Relaxed structures from a DFT study of a Si dangling bond (backed by three N) near the interface of SiO2 on Si3N4 (model 2)

They can include metastable forms and reference structures, such as a clean host or a free molecule. Learned potentials proposed many of the starting structures, and made any amorphous part.

A periodic cell (H33N162O144Si188, charge +1), relaxed in HSE06:
527
Lattice="11.3 11.3 0 -11.3 11.3 0 -0.2279 0.9257 25.4412" pbc="T T T"
Si -1.217 3.705 0.025
O 3.102 3.368 0.139
O -0.806 9.262 0.112
Si 1.523 11.961 0.135
O -1.436 13.433 0.099
O 3.111 14.696 0.137
O -0.822 20.561 0.145
O -1.449 2.103 0.188
Si -9.799 11.949 0.165
H -4.987 16.315 0.357
H 6.307 16.298 0.372
H -8.876 9.176 0.689
H 2.436 9.176 0.667
N -4.074 5.151 0.769
O -0.635 6.528 0.83
N -4.069 16.467 0.755
O -0.629 17.842 0.819
N 2.083 5.8 0.854
H -3.693 8.975 0.899
H 7.611 8.987 0.883
Si -2.586 12.581 0.891
N 2.085 17.119 0.857
O -8.401 12.212 0.989
O 2.916 12.234 0.971
Si 8.692 12.546 0.957
H 2.621 6.61 1.136
H 2.619 17.93 1.145
N -4.329 8.268 1.225
N 6.981 8.278 1.215
N 0.338 11.457 1.238
Si 0.239 9.708 1.281
N -10.988 11.452 1.277
N -3.955 13.638 1.35
Si 0.228 20.998 1.311
N 7.34 13.62 1.408
N 1.842 9.101 1.484
Si -8.207 13.751 1.478
Si 3.092 13.772 1.472
N 1.835 20.407 1.51
N -1.722 4.211 1.59
N -1.717 15.521 1.552
Si -3.995 6.607 1.658
Si -3.988 17.915 1.651
Si -3.423 3.94 1.811
Si -3.417 15.244 1.785
H -5.629 11.725 1.905
H 5.654 11.718 1.974
N 1.573 2.976 2.229
Si 1.724 4.792 2.197
Si -1.114 5.731 2.178
N 1.574 14.296 2.218
Si 1.719 16.11 2.197
Si -1.116 17.034 2.159
Si -5.282 13.072 2.393
Si 5.99 13.078 2.431
N -5.439 6.653 2.54
N 5.865 6.665 2.528
Si -5.422 8.339 2.547
Si 5.879 8.349 2.528
N -2.082 12.133 2.499
N -6.81 14.008 2.485
N 4.484 14.03 2.494
N 9.175 12.07 2.598
N -2.574 6.499 2.749
N -2.569 17.803 2.742
N -0.485 9.768 2.821
Si -0.493 11.489 2.761
Si 10.8 11.469 2.802
N -6.974 8.915 2.933
N 4.324 8.916 2.914
N -0.491 21.048 2.859
N 0.372 5.535 3.039
Si -8.613 9.316 3.011
Si 2.683 9.316 2.989
N 0.36 16.844 3.033
H 5.343 6.02 3.084
H 5.337 17.312 3.099
H -1.165 9.133 3.204
H -8.488 11.667 3.243
H 2.695 11.676 3.25
H -1.182 20.41 3.219
N -3.824 4.257 3.503
N -3.81 15.55 3.482
N 2.768 4.868 3.561
N 2.75 16.186 3.567
N -8.48 10.857 3.837
N 2.823 10.857 3.814
Si 1.115 2.44 3.897
Si 1.1 13.747 3.882
Si -7.5 14.806 3.926
Si 3.775 14.827 3.93
Si -2.838 12.526 3.996
N -4.504 13.031 3.967
N 6.758 13.052 4.027
N 0.255 0.934 4.147
N -4.826 8.916 4.112
N 6.473 8.941 4.099
N 0.271 12.241 4.106
Si 8.403 12.555 4.06
Si -3.14 5.677 4.168
N 1.965 8.288 4.171
Si -3.132 16.963 4.156
N 1.964 19.586 4.185
H 1.007 8.6 4.319
H 0.99 19.854 4.294
Si 1.243 5.079 4.476
Si 1.209 16.374 4.477
Si -6.486 8.802 4.61
Si 4.806 8.799 4.588
N -8.629 13.694 4.602
N 2.658 13.705 4.593
Si -4.579 14.626 4.716
Si 6.674 14.67 4.735
N 0.37 3.639 4.907
N 0.344 14.932 4.898
N -2.074 2.459 5.02
N -2.125 13.742 5.05
N -6.24 15.056 5.056
N 5.026 15.083 5.073
N -1.726 5.474 5.189
N -7.046 7.216 5.191
N 4.257 7.215 5.177
N -2.454 11.265 5.183
N -1.733 16.753 5.191
N -4.273 17.723 5.214
N -4.271 6.413 5.255
Si 7.312 8.121 5.321
Si -3.982 8.127 5.351
Si 3.33 11.145 5.447
Si 2.596 7.429 5.487
N -2.3 8.243 5.53
Si -7.933 11.144 5.463
N 8.642 11.288 5.483
Si 2.593 18.714 5.494
N -2.301 19.538 5.53
Si -1.193 3.88 5.594
Si -1.226 15.13 5.611
N 1.776 5.92 5.796
N 4.235 9.779 5.844
Si -10.841 11.575 5.796
Si 0.412 11.573 5.769
N 1.761 17.21 5.795
N -7.037 9.784 5.871
N -0.099 9.905 5.921
N -0.097 21.222 5.938
Si 9.497 9.787 6.049
Si -1.841 9.85 5.957
Si 5.539 6.697 6.13
Si -5.772 6.715 6.158
N -7.003 12.414 6.212
N 4.267 12.41 6.211
Si 2.829 13.334 6.241
N 1.966 11.806 6.337
Si -2.094 12.564 6.289
Si 9.31 12.728 6.333
Si -8.436 13.334 6.253
N -3.948 15.101 6.269
N 7.355 15.104 6.266
Si -1.721 6.795 6.374
N -9.298 11.798 6.365
Si -1.732 18.063 6.371
N -5.05 8.227 6.721
N 6.244 8.229 6.7
Si -6.415 15.156 6.812
Si 4.844 15.176 6.829
N -0.473 1.184 6.946
N -0.535 12.461 6.915
N 2.074 8.039 7.048
N -0.269 7.21 7.146
Si 0.524 8.809 7.133
N -0.279 18.507 7.133
N 2.072 19.32 7.057
Si 0.536 20.091 7.141
Si 5.269 9.539 7.222
Si -5.967 9.583 7.241
N -8.09 14.782 7.159
N 3.18 14.774 7.162
Si -4.08 5.201 7.327
Si 1.286 6.466 7.318
Si 7.684 11.21 7.264
N -5.829 16.763 7.293
N 5.465 16.764 7.305
Si 1.269 17.748 7.317
N -1.138 3.795 7.404
N -1.134 15.105 7.416
Si -4.086 16.477 7.359
N -2.5 10.043 7.526
N 6.087 11.04 7.509
N -5.154 11.063 7.513
N -2.701 6.18 7.643
N 8.755 9.989 7.585
N -3.09 12.746 7.647
N 8.194 12.777 7.615
N -2.713 17.476 7.648
Si -6.257 12.369 7.735
Si 4.992 12.387 7.738
Si -3.993 14.154 7.74
N -5.662 13.953 7.833
N 5.618 13.956 7.826
Si 7.279 14.18 7.753
Si -3.593 11.172 8.142
Si -0.472 13.667 8.136
Si -0.408 2.411 8.155
H -2.163 9.39 8.221
H 8.773 9.331 8.346
N 1.17 2.673 8.648
Si 2.406 3.816 8.62
Si -2.025 4.847 8.572
N 0.115 9.515 8.602
H -0.117 10.497 8.57
N 1.124 13.942 8.628
Si 2.352 15.095 8.614
Si -2.02 16.134 8.572
N 0.108 20.81 8.589
H -0.138 21.788 8.564
N -3.595 4.168 8.743
N 1.845 5.493 8.661
N -6.671 9.365 8.745
N 4.581 9.363 8.726
N -3.59 15.451 8.749
N 1.818 16.779 8.662
H -7.144 8.476 8.95
H 4.119 8.469 8.955
N -7.027 12.106 9.293
N 4.243 12.098 9.278
H -3.567 11.02 9.567
N -0.911 1.946 9.807
N -0.936 13.21 9.828
Si 4.478 10.522 9.949
N -1.198 5.25 10.009
Si -6.796 10.527 9.964
N -1.2 16.543 10.011
Si 2.215 6.415 10.062
N 3.703 7.285 10.063
N -8.059 14.737 10.147
N 3.215 14.725 10.129
Si 2.21 17.704 10.057
N 3.698 18.571 10.052
Si 0.028 20.121 10.14
Si 0.024 8.828 10.155
Si 0.722 13.464 10.242
Si 0.746 2.18 10.257
H 4.575 6.843 10.315
H 4.574 18.132 10.297
N 1.364 7.841 10.412
N 1.364 19.135 10.403
H 7.07 8.392 10.53
Si -7.715 13.077 10.53
Si 3.563 13.073 10.522
N -1.539 8.119 10.59
H -4.227 8.422 10.586
N -1.537 19.41 10.57
N -9.338 12.456 10.802
N 1.947 12.45 10.798
N -8.219 10.071 10.925
N 3.076 10.075 10.93
Si -1.656 6.515 11.061
Si 2.891 8.406 11.118
N 0.227 10.181 11.148
N 5.76 10.722 11.106
N 7.847 12.873 11.139
Si -1.655 17.809 11.054
Si 2.896 19.701 11.104
N 0.231 21.49 11.11
N -5.541 10.717 11.16
N -3.446 12.87 11.249
N 0.718 14.823 11.249
N 0.729 3.533 11.265
N 8.596 10.348 11.278
Si 9.499 13.304 11.334
H 7.238 13.668 11.3
Si -3.033 19.965 11.324
Si -3.025 8.664 11.38
N -2.695 10.337 11.441
Si -1.79 13.288 11.381
H -4.05 13.668 11.406
Si 2.312 3.991 11.523
Si -0.589 4.512 11.509
Si -9.585 10.96 11.538
Si 2.298 15.28 11.514
Si -0.592 15.808 11.509
N 2.26 5.637 11.588
O -3.233 6.322 11.598
Si 1.71 10.963 11.551
N 2.255 16.925 11.584
O -3.235 17.615 11.582
Si 7.293 11.357 11.665
Si -4.011 11.351 11.75
Si -1.175 21.947 11.932
Si -1.153 10.637 12.018
N -6.876 12.917 12.11
N 4.428 12.916 12.088
N -1.783 3.506 12.165
N -1.771 14.805 12.188
N -0.573 6.041 12.338
N -0.573 17.342 12.332
O 4.643 5.375 12.414
N -0.841 12.284 12.414
N 10.434 12.286 12.361
O 4.644 16.676 12.414
Si -6.197 11.371 12.599
Si 5.123 11.373 12.562
N 3.248 7.881 12.699
N 3.244 19.174 12.688
Si 3.271 6.2 12.844
Si 3.265 17.494 12.838
O 7.051 15.244 12.928
O -4.25 15.25 12.933
O 2.695 3.403 12.963
O 2.693 14.687 12.951
N -3.144 19.572 13.044
N -3.119 8.253 13.093
Si -3.491 17.893 13.227
Si -3.48 6.582 13.25
N -9.759 11.206 13.28
N 1.567 11.21 13.291
N 6.667 11.392 13.328
H -7.71 8.523 13.376
H 3.605 8.526 13.385
O 4.089 10.526 13.447
N -4.667 11.395 13.39
Si -5.557 16.067 13.425
Si 5.746 16.065 13.42
Si -2.717 3.903 13.528
O -7.244 10.523 13.469
Si -7.366 13.848 13.502
Si 3.941 13.844 13.487
Si -2.72 15.212 13.537
N -1.044 21.452 13.569
N -0.994 10.15 13.657
Si -0.042 11.575 13.815
Si -0.081 22.863 13.768
O -4.915 6.19 13.929
O -4.921 17.502 13.918
Si -0.89 17.596 14.045
N -2.416 5.501 14.106
Si -0.884 6.287 14.056
N -2.426 16.819 14.098
O -6.337 14.885 14.235
O 4.963 14.882 14.224
Si -2.136 20.358 14.218
Si -2.117 9.054 14.267
Si -8.416 11.286 14.303
Si 2.92 11.28 14.294
O 2.898 5.776 14.359
O 2.883 17.069 14.353
O -7.861 12.789 14.606
O 3.474 12.782 14.599
O -1.206 7.758 14.72
O -2.538 14.129 14.733
O 8.775 14.117 14.72
O -1.219 19.076 14.685
O 0.332 5.705 14.938
O 0.32 17.024 14.943
Si -4.371 11.004 15.044
Si 6.94 11.007 14.996
O 0.007 0.856 15.237
O -3.131 9.925 15.236
O 8.175 9.93 15.207
O 0.073 12.199 15.269
Si 1.814 16.868 15.549
Si 1.826 5.575 15.552
O -5.694 10.334 15.716
O 5.623 10.324 15.67
O -8.422 10.547 15.73
O 2.908 10.534 15.716
O 7.153 12.401 15.83
O -4.137 12.396 15.875
O 1.891 4.085 16.179
Si -3.015 13.524 16.17
Si 8.279 13.519 16.154
O 1.863 15.371 16.163
Si 4.276 10.153 16.535
Si -7.057 10.153 16.552
O 2.187 6.683 16.672
O 2.187 17.958 16.683
Si -0.35 0.864 16.82
Si -0.325 12.175 16.843
O -7.263 8.604 16.925
O 4.062 8.613 16.939
O 9.413 12.647 16.93
O -1.86 12.665 16.929
O 7.815 14.812 17.044
O -3.483 14.816 17.059
O 0.474 2.1 17.419
Si 1.778 3.042 17.406
O -2.295 5.955 17.422
O -8.266 13.343 17.356
O 3.062 13.367 17.353
Si 1.792 14.349 17.412
O -2.302 17.266 17.417
O -0.633 8.078 17.54
O 0.042 10.706 17.467
O 0.501 13.388 17.484
O -0.644 19.386 17.536
O 0.04 22.01 17.467
Si 2.964 7.683 17.68
Si 2.956 18.972 17.684
O 4.357 11.099 17.836
Si -3.411 4.871 17.949
O -6.992 11.074 17.872
Si -3.411 16.18 17.953
O -4.9 5.545 18.07
O -4.901 16.851 18.076
Si 0.24 9.269 18.239
Si 0.233 20.571 18.238
Si -1.208 6.769 18.323
O 1.795 8.689 18.309
Si -1.215 18.077 18.321
O 1.784 19.979 18.311
Si -7.552 12.445 18.481
Si 3.783 12.455 18.463
O 3.938 6.773 18.651
O 3.947 18.078 18.657
O 1.746 3.854 18.793
O 0.073 5.876 18.785
O 1.773 15.189 18.782
O 0.068 17.185 18.782
O -6.348 13.348 19.061
O 4.983 13.354 19.06
Si -6.055 17.237 19.179
Si 5.253 17.235 19.18
O -2.835 4.532 19.419
O -2.824 15.85 19.419
Si 0.813 4.773 19.725
O -1.922 7.314 19.678
O -0.447 9.476 19.717
O -8.591 12.116 19.699
O 2.746 12.1 19.675
Si 0.82 16.087 19.716
O -1.928 18.62 19.678
O -0.454 20.779 19.718
O -6.62 15.857 19.818
O 4.686 15.857 19.823
O -2.535 13.41 20.115
O 8.763 13.404 20.15
Si -6.357 14.36 20.323
Si 4.95 14.36 20.327
O -0.383 15.163 20.333
O -0.398 3.868 20.356
O -5.284 6.711 20.392
Si -1.987 14.935 20.442
O -5.308 18.027 20.392
Si -2 3.636 20.459
Si -1.434 8.53 20.624
Si -1.438 19.832 20.628
O 1.872 5.415 20.773
O -4.87 11.756 20.795
O 6.431 11.756 20.824
O 1.869 16.739 20.768
Si -3.829 12.986 20.999
Si 7.469 12.987 21.034
O -4.882 14.246 21
O 6.415 14.246 21.029
O -2.77 9.198 21.258
Si -8.363 12.446 21.272
Si 2.945 12.434 21.252
O -7.569 13.885 21.324
O 3.73 13.877 21.311
O -2.772 20.493 21.277
O -0.523 7.966 21.837
O -0.519 19.267 21.837
O -7.327 11.346 21.882
O 3.973 11.341 21.889
O -2.414 15.306 21.947
O -2.437 4.014 21.962
Si -5.392 6.5 22.003
O 1.523 12.385 22.034
Si -5.402 17.797 22.001
Si 2.649 6.02 22.081
Si -5.738 11.323 22.133
O -9.774 12.405 22.078
Si 2.656 17.343 22.071
O 4.273 6.238 22.222
O 2.094 7.533 22.178
Si 5.558 11.319 22.155
O 4.279 17.561 22.208
O 2.101 18.856 22.172
O -5.198 9.858 22.414
O 6.099 9.856 22.435
O -3.142 12.619 22.429
Si -3.777 9.11 22.543
O 8.15 12.621 22.469
Si 7.517 9.102 22.559
O 1.116 9.908 22.588
O -4.678 16.497 22.602
O 6.613 16.505 22.643
O 1.103 21.228 22.575
O -4.418 7.622 22.709
Si 0.805 8.339 22.673
O -4.432 18.917 22.718
Si 0.808 19.655 22.668
Si -10.519 11.398 23.132
Si 0.794 11.391 23.111
Si -3.403 4.419 23.196
Si -3.389 15.727 23.167
O 2.122 5.045 23.263
O 2.145 16.365 23.254
O -0.815 11.538 23.369
O 10.471 11.539 23.398
O -5.428 12.241 23.458
O 5.861 12.232 23.486
O -2.913 9.814 23.755
O 8.38 9.808 23.774
Si -3.965 12.872 23.801
Si 7.319 12.867 23.838
O -4.055 14.467 23.953
O 7.229 14.462 23.987
O 0.551 7.947 24.204
O -2.414 16.481 24.213
O 0.568 19.279 24.206
O -2.413 5.141 24.251
Si -1.943 10.957 24.435
Si 9.345 10.949 24.46
O 1.026 2.822 24.584
Si 1.553 4.367 24.602
O -9.822 11.607 24.595
O 1.508 11.623 24.561
O 1.052 14.141 24.561
Si 1.567 15.688 24.59
N 0.14 5.234 25.112
N -3.05 12.199 25.116
N 0.15 16.56 25.081
N 8.231 12.185 25.159
Si 0.41 6.923 25.41
Si -1.439 15.961 25.421
Si 0.42 18.243 25.402
